Relaxed point defects in FeSi (Pm-3m)

Each is one defect in a periodic cell, named by the atoms that it adds and removes. Nearby atoms may have rearranged, and its site needn't be the most stable one. Unless it was free, the lattice is the bulk crystal's, which may come from another functional.

As in place of one Fe atom (AsFe31Si32, net moment 0.9 μB), relaxed in r2SCAN:
64
Lattice="5.4538 -5.4538 -5.4538 5.4538 5.4538 -5.4538 5.4538 5.4538 5.4538" pbc="T T T"
Si 6.813 -1.359 -6.807
Si 6.813 1.355 -6.808
Si 9.557 1.358 -6.814
Fe 5.458 -0.005 -5.452
Fe 8.184 0.003 -5.453
Fe 8.191 2.713 -5.452
Fe 10.911 2.729 -5.451
As 5.478 -5.427 -5.427
Fe 5.46 2.715 -5.45
Si 4.103 -1.359 -4.097
Si 6.813 -1.359 -4.097
Si 4.101 1.355 -4.097
Si 6.815 1.353 -4.095
Si 9.555 1.358 -4.1
Si 9.551 4.101 -4.097
Si 12.264 4.1 -4.097
Si 4.019 -4.011 -4.012
Si 4.027 4.025 -4.027
Si 6.895 4.019 -4.015
Fe 2.725 -2.722 -2.723
Fe 5.458 -2.707 -2.708
Fe 5.457 0.004 -2.726
Fe 8.179 0.002 -2.732
Fe 2.733 2.73 -2.73
Fe 5.458 2.712 -2.72
Fe 8.186 2.725 -2.724
Fe 10.912 2.735 -2.743
Fe 5.452 5.449 -2.739
Fe 8.201 5.456 -2.71
Fe 10.913 5.455 -2.726
Fe 13.622 5.456 -2.719
Si 1.428 -1.426 -1.427
Si 4.097 -1.353 -1.354
Si 6.812 -1.353 -1.353
Si 1.442 1.44 -1.435
Si 4.097 1.357 -1.354
Si 6.81 1.358 -1.355
Si 9.481 1.428 -1.43
Si 4.102 4.1 -1.36
Si 6.813 4.101 -1.36
Si 9.556 4.094 -1.354
Si 6.813 6.812 -1.36
Si 9.557 6.811 -1.353
Fe 2.72 -0.004 -0.004
Fe 5.451 0.003 0.002
Fe 8.172 0.005 0.004
Fe 2.748 2.745 0.002
Fe 5.459 2.729 0.001
Fe 8.168 2.735 0.002
Fe 10.905 2.716 -0.006
Fe 5.458 5.456 -0.006
Fe 8.184 5.455 0.002
Fe 8.179 8.177 0.001
Si 1.449 1.448 1.446
Si 4.098 1.358 1.357
Si 6.808 1.36 1.359
Si 4.103 4.101 1.356
Si 6.813 4.1 1.354
Si 6.815 6.813 1.352
Fe 2.74 2.737 2.737
Fe 5.458 2.724 2.723
Fe 5.46 5.459 2.714
Fe 8.191 5.456 2.713
Si 4.043 4.041 4.04

As in place of one Si atom (AsFe32Si31), relaxed in r2SCAN:
64
Lattice="5.4538 -5.4538 -5.4538 5.4538 5.4538 -5.4538 5.4538 5.4538 5.4538" pbc="T T T"
Fe 8.18 0.001 -8.178
Si 6.821 -1.359 -6.818
Si 6.821 1.366 -6.816
Si 9.546 1.366 -6.813
Fe 5.456 0.007 -5.454
Fe 8.186 0.007 -5.454
Fe 5.456 2.724 -5.454
Fe 8.186 2.724 -5.454
Fe 10.91 2.731 -5.448
Si 4.092 -1.359 -4.089
Si 6.821 -1.314 -4.089
Si 4.094 1.366 -4.089
Si 6.821 1.365 -4.089
Si 9.548 1.366 -4.089
Si 6.821 4.046 -4.089
Si 4.092 4.09 -4.089
Si 9.551 4.09 -4.089
Si 12.275 4.093 -4.089
Fe 2.726 -2.723 -2.724
Fe 5.446 -2.713 -2.714
Fe 2.732 0.001 -2.73
Fe 5.456 0.007 -2.724
Fe 8.186 0.007 -2.724
Fe 2.732 2.731 -2.73
Fe 5.456 2.724 -2.724
Fe 8.186 2.724 -2.724
Fe 10.91 2.731 -2.73
Fe 5.446 5.444 -2.714
Fe 8.196 5.444 -2.714
Fe 10.916 5.454 -2.724
Si 1.367 -1.364 -1.364
Si 4.094 -1.361 -1.362
Si 6.821 -1.359 -1.36
Si 4.097 1.366 -1.364
Si 6.821 1.366 -1.362
Si 9.546 1.366 -1.364
Si 4.094 4.093 -1.362
Si 6.821 4.09 -1.36
Si 9.548 4.092 -1.362
Si 9.551 6.819 -1.36
Si 6.821 6.819 -1.315
Fe 2.743 -0.01 -0.011
Fe 5.462 0.001 0
Fe 8.18 0.001 0
Fe 2.743 2.741 -0.011
Fe 5.462 2.731 0
Fe 8.18 2.73 0
Fe 10.899 2.741 -0.011
Fe 5.456 5.454 0.006
Fe 8.186 5.454 0.006
Fe 8.186 8.184 0.006
As 1.367 1.366 1.365
Si 4.141 1.366 1.365
Si 6.821 1.366 1.365
Si 9.501 1.366 1.365
Si 4.097 4.095 1.365
Si 6.821 4.093 1.365
Si 6.821 6.819 1.365
Fe 2.743 2.741 2.74
Fe 5.462 2.731 2.73
Fe 5.456 5.454 2.723
Si 6.821 6.819 4.045
Si 4.094 4.093 4.092
Fe 5.446 5.444 5.443
